Relaxed point defects in Li2ZnGeS4 (Pmn21)

Each is one defect in a periodic cell, named by the atoms that it adds and removes. Nearby atoms may have rearranged, and its site needn't be the most stable one. Unless it was free, the lattice is the bulk crystal's, which may come from another functional.

P in place of one S atom (Ge8Li16PS31Zn8, charge +1), relaxed in r2SCAN:
64
Lattice="7.4421 6.8484 -6.2523 7.4421 -6.8484 -6.2523 -7.4421 6.8484 -6.2523" pbc="T T T"
S 7.411 4.604 -16.578
S 5.513 8.068 -16.355
Li 5.545 5.734 -15.636
Ge 3.734 9.212 -15.63
S 11.183 2.308 -13.45
S 1.834 5.708 -13.464
S 3.707 2.28 -13.444
S 3.718 9.177 -13.415
S 7.425 2.478 -13.329
S 5.63 5.672 -13.19
Zn 3.672 4.485 -12.836
Li 5.594 1.151 -12.556
Ge 0.175 4.477 -12.613
Li 1.836 8.002 -12.586
Li 1.828 1.084 -12.525
Li 9.284 1.236 -12.498
Li 13.063 1.161 -12.538
Ge 7.429 4.524 -12.502
Li 5.59 8.031 -12.542
S 2.883 4.268 -10.351
S 7.415 -2.306 -10.29
P 0.703 4.389 -10.324
S 7.347 4.589 -10.278
S 11.199 -2.505 -10.196
S 3.771 -2.373 -10.18
S 1.926 8.201 -10.167
S 1.817 0.931 -10.066
S 5.427 1.338 -10.148
S 9.337 1.328 -10.109
S -1.882 8.05 -10.108
S 5.511 8.092 -10.143
Li 9.34 -1.095 -9.641
Ge 3.505 2.165 -9.408
Zn 0.017 2.321 -9.399
Zn 7.396 2.473 -9.362
Li -1.668 5.759 -9.364
Li 5.556 5.851 -9.382
Zn -0.022 9.334 -9.427
Ge 3.751 9.254 -9.421
Li 1.871 -1.32 -9.288
Li 5.6 -1.053 -9.324
Li 1.911 6.163 -9.075
S 3.665 2.295 -7.209
S 7.482 -4.432 -7.142
S 0.002 2.463 -7.054
S 7.401 2.464 -7.046
S -5.647 5.628 -7.027
S 5.609 5.649 -7.001
S -1.79 5.659 -6.98
S 1.822 -1.235 -6.898
S 5.742 -1.237 -6.858
S 1.819 5.691 -6.808
Li 1.814 1.123 -6.273
Li 5.574 1.14 -6.274
Zn 3.735 4.419 -6.273
Zn -3.727 4.468 -6.276
Ge 7.433 4.545 -6.295
Zn 3.78 -2.439 -6.244
Ge -0.018 4.525 -6.249
S 3.895 -2.415 -3.906
S 1.933 1.167 -3.88
Li 1.918 -1.189 -3.204
Ge 3.724 2.272 -3.167
Zn 0.029 2.388 -3.211

P in place of one S atom (Ge8Li16PS31Zn8, charge +3), loosely relaxed in r2SCAN:
64
Lattice="7.4421 6.8484 -6.2523 7.4421 -6.8484 -6.2523 -7.4421 6.8484 -6.2523" pbc="T T T"
S 7.512 4.608 -16.529
S 5.47 8.059 -16.328
Li 5.629 5.736 -15.685
S 3.724 2.228 -13.45
S 11.157 2.244 -13.402
S 3.559 9.158 -13.426
S 7.379 2.497 -13.298
S 5.721 5.687 -13.322
S 1.841 5.705 -13.186
Zn 3.952 4.356 -12.741
Li 1.614 8.212 -12.556
Li 1.876 1.116 -12.48
Li 9.236 1.316 -12.511
Ge 7.493 4.574 -12.537
Ge 0.127 11.498 -12.483
Li 13.047 1.273 -12.442
Li 5.223 7.829 -12.392
Li 5.599 1.163 -12.337
Li 1.971 5.811 -10.599
S 3.887 4.478 -10.431
S 7.579 -2.351 -10.301
S 7.511 4.633 -10.319
S 11.25 -2.512 -10.156
S 3.758 -2.49 -10.139
S 1.817 1.241 -10.072
S 9.281 1.271 -10.115
S -1.854 8.001 -10.076
S 1.877 8.116 -10.115
S 5.493 7.999 -10.047
S 5.389 1.281 -9.823
Ge 3.56 2.496 -9.58
Li 5.605 -1.169 -9.537
Li 9.431 -1.057 -9.491
Li 1.967 -1.134 -9.383
Ge 11.118 2.346 -9.385
Zn 7.389 2.534 -9.417
S 0.405 4.507 -9.408
Li 5.634 5.716 -9.355
Ge 3.714 9.144 -9.373
Zn -0.004 9.32 -9.382
Li -1.762 5.713 -9.151
Zn -0.135 2.217 -9.102
P 1.603 4.918 -7.738
S 2.928 3.131 -7.384
S 7.496 -4.434 -7.146
S 7.176 2.625 -7.071
S 5.642 -1.257 -6.972
S 1.883 -1.203 -6.985
S -5.524 5.675 -6.981
S 5.808 5.838 -6.952
Ge 7.485 -2.331 -6.906
S -0.324 2.13 -6.801
S -1.814 5.632 -6.774
Li 1.732 1.102 -6.27
Zn 3.645 -2.521 -6.225
Li 5.742 1.006 -6.16
Ge -0.143 4.26 -6.248
Zn -3.718 4.396 -6.209
Zn 4.397 4.359 -6.071
S 3.892 -2.442 -3.92
S 1.979 1.133 -3.896
Zn 0.028 2.296 -3.323
Li 2.005 -1.18 -3.158
Ge 3.759 2.224 -3.16

P in place of one S atom (Ge8Li16PS31Zn8, charge +2, atomic moments summing to 0.5 μB), relaxed in r2SCAN:
64
Lattice="7.4421 6.8484 -6.2523 7.4421 -6.8484 -6.2523 -7.4421 6.8484 -6.2523" pbc="T T T"
S 7.491 4.589 -16.563
S 5.454 8.001 -16.439
Li 5.655 5.74 -15.615
S 11.217 2.327 -13.467
S 3.662 9.136 -13.466
S 3.715 2.232 -13.374
S 7.431 2.464 -13.325
S 5.625 5.616 -13.225
S 1.827 5.67 -13.012
Li 13.066 1.164 -12.583
Li 1.812 1.127 -12.51
Li 5.622 1.152 -12.486
Li 9.322 1.38 -12.47
Zn 3.798 4.354 -12.489
Ge 7.449 4.533 -12.528
Li 5.453 7.905 -12.522
Li 1.765 8.091 -12.526
Li 1.918 5.769 -10.363
S -0.054 4.491 -10.274
S 7.448 4.569 -10.311
S 3.863 -2.428 -10.24
S 1.93 1.179 -10.111
S 5.517 1.222 -10.075
S 9.311 1.192 -10.082
S 3.779 4.381 -10.148
S -1.863 8.081 -10.114
S 1.952 8.135 -10.103
S 5.601 8.099 -10.13
S 11.225 -2.469 -10.042
Zn -0.05 2.293 -9.547
Li -1.952 5.727 -9.538
Li 1.971 -1.164 -9.432
Li 5.637 -1.063 -9.392
Ge 3.7 2.318 -9.386
Ge 11.144 2.314 -9.436
Zn 7.407 2.46 -9.4
Li 5.594 5.74 -9.39
Ge 3.783 9.209 -9.43
Zn 0.026 9.32 -9.405
Ge -3.657 9.12 -9.329
Li 9.486 -1.014 -9.113
S -0.175 2.296 -7.196
S 7.47 -4.346 -7.113
S 3.597 2.309 -7.147
S 7.356 2.488 -7.065
S -2.024 5.675 -7.101
S 1.793 -1.204 -7.013
S 5.647 -1.183 -6.99
S -5.694 5.669 -7.017
S 5.6 5.655 -6.957
Ge -0.34 4.385 -6.694
Zn 3.706 -2.393 -6.325
Li 1.749 1.106 -6.294
Li 5.532 1.152 -6.277
Zn -3.874 4.397 -6.31
Ge 7.428 4.549 -6.274
Ge 7.403 -2.317 -6.249
Zn 4.017 4.262 -6.08
P 1.548 5.314 -5.866
S 0.237 4.597 -4.336
S 3.682 -2.484 -3.994
S 1.995 1.197 -3.882
Li 1.884 -1.158 -3.174
Zn 0.112 2.306 -3.164

P in place of one S atom (Ge22Li44PS87Zn22, charge -1), relaxed in r2SCAN:
176
Lattice="-7.4421 -13.6967 0 7.4421 -6.8484 12.5046 -14.8842 0 6.2523" pbc="T T T"
S -7.443 -9.171 2.18
S -0.002 -2.292 2.191
S -9.377 -12.499 2.35
S -5.511 -12.495 2.35
S -3.724 -9.319 2.298
S -3.721 -2.469 2.304
S -5.528 -5.656 2.399
S -1.916 -5.646 2.401
Li -5.563 -14.809 3.089
Ge -11.158 -11.401 3.09
Ge -3.729 -11.395 3.09
Li -9.311 -8.023 3.14
Li -5.576 -8.021 3.14
Li -1.897 -7.999 3.104
Ge -3.728 -4.537 3.103
Zn -7.444 -4.448 3.093
Zn -0.001 -4.429 3.083
Li -5.559 -1.14 3.093
Li -1.887 -1.117 3.089
Zn -7.445 -11.279 3.224
S -18.608 -11.397 5.314
S -11.216 -11.401 5.307
S -3.671 -11.396 5.308
S -3.732 -4.555 5.326
S -11.163 -4.544 5.323
S -14.907 -11.218 5.427
S -14.883 -4.38 5.421
S -7.445 -4.375 5.437
S -0.005 -4.373 5.425
S -13.081 -14.894 5.523
S -9.256 -14.904 5.518
S -5.625 -14.906 5.516
P -7.442 -11.372 5.491
S -16.698 -8.044 5.519
S -13.08 -8.05 5.526
S -9.232 -8.014 5.544
S -5.651 -8.017 5.545
S -1.808 -8.05 5.531
S -13.082 -1.2 5.509
S -9.251 -1.195 5.517
Zn -3.728 -16.115 6.208
Ge -7.441 -15.997 6.221
Li -20.492 -12.545 6.205
Li -16.731 -12.547 6.225
Li -13.072 -12.544 6.225
Li -1.815 -12.545 6.22
Zn -18.613 -9.259 6.22
Ge -7.443 -9.293 6.199
Zn -3.785 -9.25 6.181
Ge -14.885 -9.151 6.226
Zn -11.1 -9.25 6.17
Ge -0.003 -9.153 6.226
Li -16.717 -5.704 6.226
Li -13.043 -5.707 6.219
Li -9.28 -5.709 6.225
Li -5.612 -5.713 6.229
Li -1.841 -5.703 6.217
Li 1.832 -5.694 6.216
Zn -11.167 -2.406 6.209
Zn -3.715 -2.414 6.2
Ge -14.884 -2.314 6.221
Ge -7.445 -2.309 6.225
Li -9.353 -12.556 6.258
Li -5.53 -12.556 6.257
S -14.888 -15.99 8.45
S -7.441 -15.986 8.449
S -11.17 -9.324 8.538
S -3.714 -9.328 8.546
S -14.889 -9.134 8.45
S -7.443 -9.099 8.459
S 0.007 -9.142 8.453
S -11.164 -16.161 8.551
S -3.72 -16.165 8.552
S -16.781 -12.49 8.639
S -1.9 -12.501 8.647
S -12.969 -5.642 8.647
S -1.916 -5.648 8.648
S 1.911 -5.644 8.644
S -11.17 -2.459 8.554
S -12.976 -12.493 8.652
S -9.368 -12.495 8.682
S -5.509 -12.498 8.682
S -9.364 -5.64 8.651
S -5.522 -5.641 8.656
Ge -3.721 -18.229 9.349
Li -16.772 -14.828 9.344
Li -13.002 -14.835 9.344
Li -9.325 -14.836 9.348
Li -1.883 -14.842 9.347
Zn -14.887 -11.273 9.334
Zn 0.002 -11.281 9.335
Zn -7.439 -11.226 9.288
Li -12.994 -7.997 9.343
Li -9.33 -8.001 9.337
Li -5.556 -8.002 9.337
Li -1.89 -8.002 9.342
Li 1.884 -7.99 9.349
Zn -7.445 -4.435 9.324
Zn -0.005 -4.427 9.33
Li -5.556 -14.838 9.352
Ge -11.165 -11.376 9.357
Ge -3.71 -11.384 9.358
Ge -11.164 -4.525 9.352
Ge -3.72 -4.528 9.352
S -3.723 -18.249 11.568
S -11.166 -11.394 11.589
S -3.704 -11.4 11.587
S 3.724 -11.405 11.576
S -11.157 -4.556 11.577
S -3.717 -4.549 11.578
S -7.439 -18.074 11.675
S -0.003 -18.076 11.666
S -14.866 -11.217 11.681
S -7.436 -11.22 11.666
S 0.006 -11.229 11.68
S -7.438 -4.374 11.672
S -16.692 -14.897 11.773
S -13.073 -14.893 11.771
S -9.244 -14.896 11.774
S -5.631 -14.901 11.778
S -1.811 -14.9 11.764
S 1.809 -14.897 11.761
S 1.81 -8.054 11.776
S 5.634 -8.057 11.763
S -13.076 -8.04 11.776
S -9.248 -8.046 11.775
S -5.632 -8.045 11.774
S -1.799 -8.047 11.775
Li -5.602 -19.4 12.472
Li -1.837 -19.398 12.457
Zn -11.158 -16.108 12.457
Zn -3.711 -16.115 12.477
Ge -14.883 -16.007 12.472
Ge -7.436 -16.01 12.48
Ge 0 -16.011 12.484
Li -1.83 -12.561 12.48
Li 1.84 -12.561 12.479
Li -13.042 -12.546 12.477
Li -9.271 -12.539 12.463
Li -5.602 -12.544 12.465
Zn -11.165 -9.258 12.459
Zn -3.721 -9.264 12.453
Zn 3.727 -9.269 12.468
Ge -7.44 -9.166 12.47
Ge 0.003 -9.166 12.48
Li -9.272 -5.703 12.468
Li -5.603 -5.701 12.469
Li -1.832 -5.699 12.472
S -14.882 -15.987 14.692
S -7.442 -15.989 14.703
S 0.001 -9.154 14.704
S -7.441 -9.141 14.698
S -11.161 -16.164 14.8
S -3.721 -16.172 14.806
S -11.165 -9.314 14.807
S -3.715 -9.318 14.8
S -9.354 -19.34 14.897
S -5.547 -19.346 14.887
S -12.965 -12.494 14.902
S -9.354 -12.49 14.897
S -5.522 -12.497 14.9
S -1.914 -12.506 14.906
S -9.355 -5.644 14.893
S -5.529 -5.643 14.894
Ge -11.162 -18.23 15.601
Zn -14.886 -18.121 15.59
Zn -7.433 -18.129 15.59
Li -12.998 -14.843 15.599
Li -9.326 -14.839 15.601
Li -5.548 -14.849 15.607
Ge -11.16 -11.379 15.605
Ge -3.714 -11.384 15.604
Zn -7.432 -11.278 15.578
Li -9.325 -7.993 15.592
Li -5.555 -7.995 15.589
Li -1.881 -7.993 15.597

P in place of one S atom (Ge22Li44PS87Zn22, atomic moments summing to 0.5 μB), relaxed in r2SCAN:
176
Lattice="-7.4421 -13.6967 0 7.4421 -6.8484 12.5046 -14.8842 0 6.2523" pbc="T T T"
S -7.444 -9.129 2.155
S 0.001 -2.305 2.191
S -9.348 -12.499 2.333
S -5.533 -12.494 2.333
S -3.738 -9.308 2.298
S -3.719 -2.47 2.299
S -5.534 -5.642 2.397
S -1.919 -5.648 2.392
Li -5.566 -14.829 3.071
Ge -11.121 -11.382 3.084
Ge -3.758 -11.377 3.081
Zn -7.443 -11.262 3.051
Li -9.31 -7.988 3.113
Li -5.576 -7.989 3.112
Li -1.896 -7.993 3.095
Ge -3.725 -4.535 3.099
Zn -7.44 -4.419 3.086
Zn -0.001 -4.442 3.079
Li -5.552 -1.143 3.095
Li -1.88 -1.137 3.069
S -18.584 -11.391 5.322
S -11.008 -11.388 5.319
S -3.872 -11.392 5.315
S -3.726 -4.561 5.322
S -11.161 -4.535 5.324
P -7.445 -11.257 5.374
S -14.838 -11.229 5.441
S -14.881 -4.384 5.42
S -0.004 -4.416 5.426
S -7.439 -4.349 5.429
S -9.25 -14.952 5.496
S -5.635 -14.954 5.496
S -13.067 -14.877 5.522
S -16.679 -8.056 5.52
S -13.062 -8.053 5.522
S -1.823 -8.061 5.52
S -9.25 -7.998 5.54
S -5.638 -8.002 5.539
S -13.082 -1.2 5.511
S -9.247 -1.18 5.525
Ge -7.443 -16.052 6.222
Zn -3.708 -16.13 6.211
Li -20.486 -12.541 6.172
Li -16.699 -12.533 6.235
Li -12.955 -12.514 6.208
Li -1.927 -12.518 6.203
Zn -18.611 -9.251 6.207
Ge -14.87 -9.159 6.23
Zn -11.135 -9.241 6.21
Zn -3.751 -9.246 6.207
Ge -0.015 -9.167 6.228
Ge -7.446 -9.146 6.227
Li -16.719 -5.705 6.217
Li -13.039 -5.7 6.217
Li -9.273 -5.665 6.23
Li -5.615 -5.675 6.237
Li -1.851 -5.717 6.226
Li 1.843 -5.718 6.22
Zn -11.162 -2.399 6.207
Zn -3.737 -2.43 6.207
Ge -14.882 -2.32 6.219
Ge -7.437 -2.286 6.227
Li -9.267 -12.718 6.335
Li -5.616 -12.718 6.331
S -7.442 -16.001 8.443
S -14.885 -15.966 8.45
S -14.887 -9.13 8.453
S -7.445 -9.095 8.467
S -0.005 -9.14 8.45
S -11.161 -16.155 8.552
S -3.725 -16.162 8.55
S -12.975 -12.481 8.644
S -1.918 -12.484 8.638
S -11.157 -9.314 8.556
S -3.732 -9.315 8.553
S -12.962 -5.643 8.643
S -9.35 -5.63 8.65
S 1.913 -5.643 8.645
S -11.166 -2.458 8.551
S -16.813 -12.479 8.67
S -9.354 -12.49 8.702
S -5.538 -12.49 8.699
S -5.527 -5.63 8.657
S -1.917 -5.642 8.652
Li -16.777 -14.83 9.349
Li -12.997 -14.826 9.347
Li -1.89 -14.83 9.331
Zn -14.892 -11.266 9.335
Zn 0.001 -11.279 9.334
Zn -7.446 -11.226 9.337
Li -12.997 -7.989 9.346
Li -1.892 -7.992 9.347
Ge -11.16 -4.523 9.348
Zn -7.441 -4.408 9.329
Zn -0.001 -4.437 9.348
Ge -3.723 -18.226 9.351
Li -9.32 -14.849 9.362
Li -5.563 -14.85 9.363
Ge -11.175 -11.373 9.368
Ge -3.716 -11.374 9.363
Li -9.334 -7.973 9.361
Li -5.555 -7.974 9.361
Li 1.879 -7.989 9.35
Ge -3.72 -4.522 9.356
S -3.721 -18.242 11.573
S -11.189 -11.396 11.59
S -3.712 -11.39 11.585
S 3.72 -11.403 11.576
S -11.162 -4.562 11.572
S -3.719 -4.54 11.579
S -7.434 -18.074 11.69
S 0.004 -18.055 11.656
S -1.814 -14.878 11.748
S 1.813 -14.88 11.75
S -14.932 -11.232 11.679
S -7.444 -11.211 11.686
S -0.001 -11.221 11.677
S -7.444 -4.356 11.672
S -16.703 -14.884 11.775
S -13.078 -14.884 11.772
S -9.243 -14.895 11.782
S -5.634 -14.895 11.784
S -13.091 -8.062 11.771
S 5.638 -8.058 11.764
S -9.255 -8.04 11.786
S -5.636 -8.036 11.786
S -1.805 -8.04 11.772
S 1.81 -8.047 11.777
Li -1.826 -19.397 12.424
Ge -0.002 -15.985 12.449
Li -5.595 -19.397 12.493
Zn -11.165 -16.101 12.462
Zn -3.711 -16.104 12.46
Ge -14.888 -15.991 12.474
Ge -7.438 -16.009 12.488
Li -13.08 -12.54 12.475
Li -9.285 -12.54 12.47
Li -5.604 -12.541 12.473
Li -1.832 -12.545 12.484
Li 1.834 -12.545 12.476
Zn -11.168 -9.258 12.47
Zn -3.719 -9.252 12.46
Zn 3.725 -9.268 12.461
Ge -7.444 -9.151 12.486
Ge 0 -9.156 12.476
Li -9.271 -5.693 12.471
Li -5.608 -5.684 12.472
Li -1.836 -5.694 12.476
S -14.885 -15.976 14.694
S -7.435 -15.988 14.712
S -7.441 -9.134 14.709
S 0 -9.133 14.7
S -11.158 -16.157 14.803
S -3.703 -16.162 14.803
S -11.168 -9.31 14.812
S -3.716 -9.308 14.804
S -9.342 -19.331 14.901
S -5.508 -19.333 14.928
S -12.971 -12.488 14.897
S -9.357 -12.488 14.898
S -5.52 -12.491 14.901
S -1.909 -12.486 14.909
S -9.356 -5.637 14.897
S -5.519 -5.634 14.899
Ge -11.151 -18.221 15.603
Zn -14.882 -18.115 15.575
Zn -7.428 -18.122 15.601
Li -12.996 -14.833 15.586
Li -9.322 -14.835 15.6
Li -5.543 -14.841 15.6
Ge -11.164 -11.378 15.605
Ge -3.716 -11.372 15.606
Zn -7.437 -11.276 15.58
Li -9.329 -7.987 15.594
Li -5.554 -7.984 15.592
Li -1.882 -7.982 15.601
